Relaxed structures from a DFT study of SiCl adsorbed on Mo(321)

They can include metastable forms and reference structures, such as a clean host or a free molecule. Learned potentials proposed many of the starting structures, and made any amorphous part.

A slab (ClMo66Si), relaxed in rev-vdW-DF2 with the first 30 atoms held:
68
Lattice="9.9571 0 0 -1.9914 11.1768 0 0 0 25" pbc="T T F"
Mo 0 0 6
Mo 7.966 1.863 6
Mo 5.974 3.726 6
Mo 3.983 5.588 6
Mo 1.991 7.451 6
Mo 0 9.314 6
Mo 2.987 0.532 6.841
Mo 0.996 2.395 6.841
Mo 8.961 4.258 6.841
Mo 6.97 6.121 6.841
Mo 4.978 7.983 6.841
Mo 2.987 9.846 6.841
Mo 5.974 1.065 7.683
Mo 3.983 2.927 7.683
Mo 1.991 4.79 7.683
Mo 0 6.653 7.683
Mo 7.966 8.516 7.683
Mo 5.974 10.379 7.683
Mo 8.961 1.597 8.525
Mo 6.97 3.46 8.525
Mo 4.978 5.322 8.525
Mo 2.987 7.185 8.525
Mo 0.996 9.048 8.525
Mo -0.996 10.911 8.525
Mo 3.983 0.266 9.366
Mo 1.991 2.129 9.366
Mo 0 3.992 9.366
Mo 7.966 5.854 9.366
Mo 5.974 7.717 9.366
Mo 3.983 9.58 9.366
Mo 6.988 0.802 10.217
Mo 5 2.659 10.229
Mo 3.009 4.515 10.214
Mo 1.007 6.384 10.185
Mo -0.987 8.242 10.225
Mo 6.981 10.113 10.213
Mo 0.037 1.31 11.071
Mo 8.009 3.174 11.072
Mo 6.018 5.042 11.078
Mo 4.031 6.898 11.057
Mo 2.025 8.764 11.058
Mo 0.041 10.623 11.064
Mo 3.025 1.837 11.908
Mo 1.031 3.7 11.903
Mo -0.972 5.58 11.895
Mo 7.006 7.464 11.915
Mo 4.981 9.308 11.875
Mo 3.021 11.151 11.914
Mo 1.954 6.134 12.645
Mo 7.976 0.509 12.768
Mo 5.998 2.383 12.784
Mo 4.026 4.236 12.808
Mo -0.013 7.985 12.761
Mo 7.954 9.851 12.765
Mo 0.953 1.057 13.478
Mo 8.965 2.972 13.495
Mo 6.991 4.827 13.491
Mo 4.965 6.678 13.512
Mo 2.977 8.513 13.522
Mo 0.965 10.394 13.475
Mo 3.931 1.571 14.236
Mo 4 10.851 14.234
Mo 2.018 3.435 14.256
Mo 0.051 5.353 14.263
Mo 8.013 7.131 14.281
Mo 5.948 9.091 14.317
Si 3.02 5.74 14.883
Cl 7.209 8.326 16.28

A slab (ClMo66Si), relaxed in rev-vdW-DF2 with the first 30 atoms held:
68
Lattice="9.9571 0 0 -1.9914 11.1768 0 0 0 25" pbc="T T F"
Mo 0 0 6
Mo 7.966 1.863 6
Mo 5.974 3.726 6
Mo 3.983 5.588 6
Mo 1.991 7.451 6
Mo 0 9.314 6
Mo 2.987 0.532 6.841
Mo 0.996 2.395 6.841
Mo 8.961 4.258 6.841
Mo 6.97 6.121 6.841
Mo 4.978 7.983 6.841
Mo 2.987 9.846 6.841
Mo 5.974 1.065 7.683
Mo 3.983 2.927 7.683
Mo 1.991 4.79 7.683
Mo 0 6.653 7.683
Mo 7.966 8.516 7.683
Mo 5.974 10.379 7.683
Mo 8.961 1.597 8.525
Mo 6.97 3.46 8.525
Mo 4.978 5.322 8.525
Mo 2.987 7.185 8.525
Mo 0.996 9.048 8.525
Mo -0.996 10.911 8.525
Mo 3.983 0.266 9.366
Mo 1.991 2.129 9.366
Mo 0 3.992 9.366
Mo 7.966 5.854 9.366
Mo 5.974 7.717 9.366
Mo 3.983 9.58 9.366
Mo 6.995 0.784 10.218
Mo 4.99 2.654 10.188
Mo 3.007 4.512 10.218
Mo 1.013 6.385 10.212
Mo -0.978 8.243 10.221
Mo 6.986 10.108 10.235
Mo 0.04 1.306 11.078
Mo 8.011 3.162 11.058
Mo 6.017 5.038 11.068
Mo 4.025 6.899 11.063
Mo 2.027 8.758 11.072
Mo 0.041 10.618 11.073
Mo 3.013 1.843 11.906
Mo 1.051 3.719 11.884
Mo -0.957 5.558 11.92
Mo 7.004 7.418 11.919
Mo 5.018 9.286 11.917
Mo 3.028 11.147 11.904
Mo 5.951 2.403 12.675
Mo 3.989 4.27 12.754
Mo 2.008 6.126 12.775
Mo 0.012 7.978 12.773
Mo 8.001 9.826 12.792
Mo 8.019 0.508 12.858
Mo 1.007 1.079 13.491
Mo 8.962 2.938 13.512
Mo 6.937 4.777 13.535
Mo 4.952 6.655 13.485
Mo 2.935 8.499 13.482
Mo 0.99 10.41 13.497
Mo 4.02 1.613 14.237
Mo 1.983 3.447 14.204
Mo -0.026 5.303 14.232
Mo 7.945 7.151 14.226
Mo 5.932 9.009 14.24
Mo 3.978 10.88 14.242
Si 7.029 2.039 14.911
Cl 6.913 2.342 17.001
